Relaxed structures from a DFT study of these cases:
- W in place of one Pt atom 1.0 Å below the Si-terminated PtSi(011) surface; axes b < a < c
- W in place of one Pt atom 4.0 Å below the Si-terminated PtSi(011) surface; axes b < a < c

They can include metastable forms, forms that only their symmetry keeps from distorting, and reference structures, such as a clean host or a free molecule. Many lattices were held, and may come from another functional. Learned potentials proposed many of the starting structures, and made any amorphous part.

A slab (31 Pt, 32 Si and 1 W atoms), relaxed in rev-vdW-DF2 with the first 20 atoms held:
64
Lattice="8.9815 0 0 -1.863 8.7861 0 0 0 24.9" pbc="T T F"
Si 0.197 2.176 5.5
Si 5.962 3.749 5.5
Si 3.756 6.569 5.5
Si 0.54 8.143 5.5
Pt 2.426 1.629 6.359
Pt 6.959 1.682 6.359
Pt 5.985 6.022 6.359
Pt 1.537 6.075 6.359
Pt -0.69 4.241 6.709
Pt 3.758 4.189 6.709
Pt -1.664 8.582 6.709
Pt 2.869 8.634 6.709
Si 4.755 2.121 7.567
Si 1.539 3.695 7.567
Si -0.667 6.514 7.567
Si 5.098 8.088 7.567
Si 1.659 0.991 8.597
Si 7.425 2.565 8.597
Si 5.218 5.384 8.597
Si 2.002 6.958 8.597
Pt 3.861 0.464 9.518
Pt 8.393 0.518 9.503
Pt 2.977 4.913 9.526
Pt 7.418 4.862 9.516
Pt 5.194 3.042 9.796
Pt 0.729 3.072 9.788
Pt -0.236 7.436 9.787
Pt 4.289 7.468 9.808
Si 6.165 0.957 10.643
Si 2.972 2.559 10.642
Si 0.747 5.351 10.626
Si 6.533 6.96 10.652
Si -0.162 1.402 11.737
Si 6.613 4.256 11.734
Si 3.429 5.84 11.75
Si 1.197 8.629 11.737
Pt -0.15 3.695 12.574
Pt 4.411 3.776 12.612
Pt -1.021 8.145 12.609
Pt 3.422 8.125 12.632
Pt 2.142 1.918 12.811
Pt 6.625 1.875 12.824
Pt 1.199 6.275 12.804
Pt 5.729 6.353 12.853
Si 4.369 1.441 13.72
Si 2.113 4.172 13.705
Si -1.017 5.815 13.732
Si 5.697 8.606 13.869
Si 7.951 3.124 14.863
Si 4.762 4.739 14.912
Si 2.529 7.502 14.905
Si 1.125 0.249 14.958
Pt 5.652 2.603 15.532
Pt 1.238 2.616 15.597
Pt 0.297 6.912 15.603
Pt 4.761 7.04 15.675
Pt 3.415 0.789 15.822
Pt 2.525 5.168 15.82
Pt 7.029 5.209 15.845
W 7.934 0.855 16.049
Si 5.643 0.32 16.706
Si 3.477 3.078 16.722
Si 0.277 4.639 16.748
Si 7.067 7.525 16.696

A slab (31 Pt, 32 Si and 1 W atoms), relaxed in rev-vdW-DF2 with the first 20 atoms held:
64
Lattice="8.9815 0 0 -1.863 8.7861 0 0 0 24.9" pbc="T T F"
Si 0.197 2.176 5.5
Si 5.962 3.749 5.5
Si 3.756 6.569 5.5
Si 0.54 8.143 5.5
Pt 2.426 1.629 6.359
Pt 6.959 1.682 6.359
Pt 5.985 6.022 6.359
Pt 1.537 6.075 6.359
Pt -0.69 4.241 6.709
Pt 3.758 4.189 6.709
Pt -1.664 8.582 6.709
Pt 2.869 8.634 6.709
Si 4.755 2.121 7.567
Si 1.539 3.695 7.567
Si -0.667 6.514 7.567
Si 5.098 8.088 7.567
Si 1.659 0.991 8.597
Si 7.425 2.565 8.597
Si 5.218 5.384 8.597
Si 2.002 6.958 8.597
Pt 3.853 0.449 9.514
Pt 8.371 0.511 9.475
Pt 2.97 4.927 9.499
Pt 7.437 4.851 9.486
Pt 0.74 3.057 9.794
Pt 5.201 3.065 9.791
Pt -0.265 7.42 9.793
Pt 4.319 7.453 9.871
Si 6.158 0.972 10.62
Si 2.983 2.561 10.644
Si 0.75 5.348 10.613
Si 6.543 6.909 10.734
Si -0.197 1.464 11.693
Si 3.401 5.869 11.722
Si 1.142 8.651 11.724
Si 6.576 4.377 11.76
Pt -0.126 3.735 12.543
Pt 4.288 3.756 12.594
Pt -1.099 8.224 12.616
Pt 3.335 8.175 12.645
Pt 2.119 1.918 12.837
Pt 6.602 1.983 12.778
Pt 1.166 6.301 12.786
W 5.583 6.329 12.963
Si -1.054 5.87 13.609
Si 4.388 1.494 13.715
Si 2.053 4.196 13.718
Si 5.613 8.652 13.711
Si 1.151 0.406 14.907
Si 7.907 3.186 14.853
Si 4.697 4.786 14.882
Si 2.511 7.599 14.916
Pt 1.198 2.739 15.626
Pt 5.638 2.654 15.618
Pt 0.231 7.054 15.572
Pt 6.96 5.316 15.686
Pt 4.743 7.13 15.738
Pt 3.392 0.924 15.8
Pt 7.878 0.897 15.799
Pt 2.451 5.281 15.795
Si 0.171 4.784 16.707
Si 7.019 7.578 16.713
Si 5.622 0.393 16.77
Si 3.451 3.221 16.753
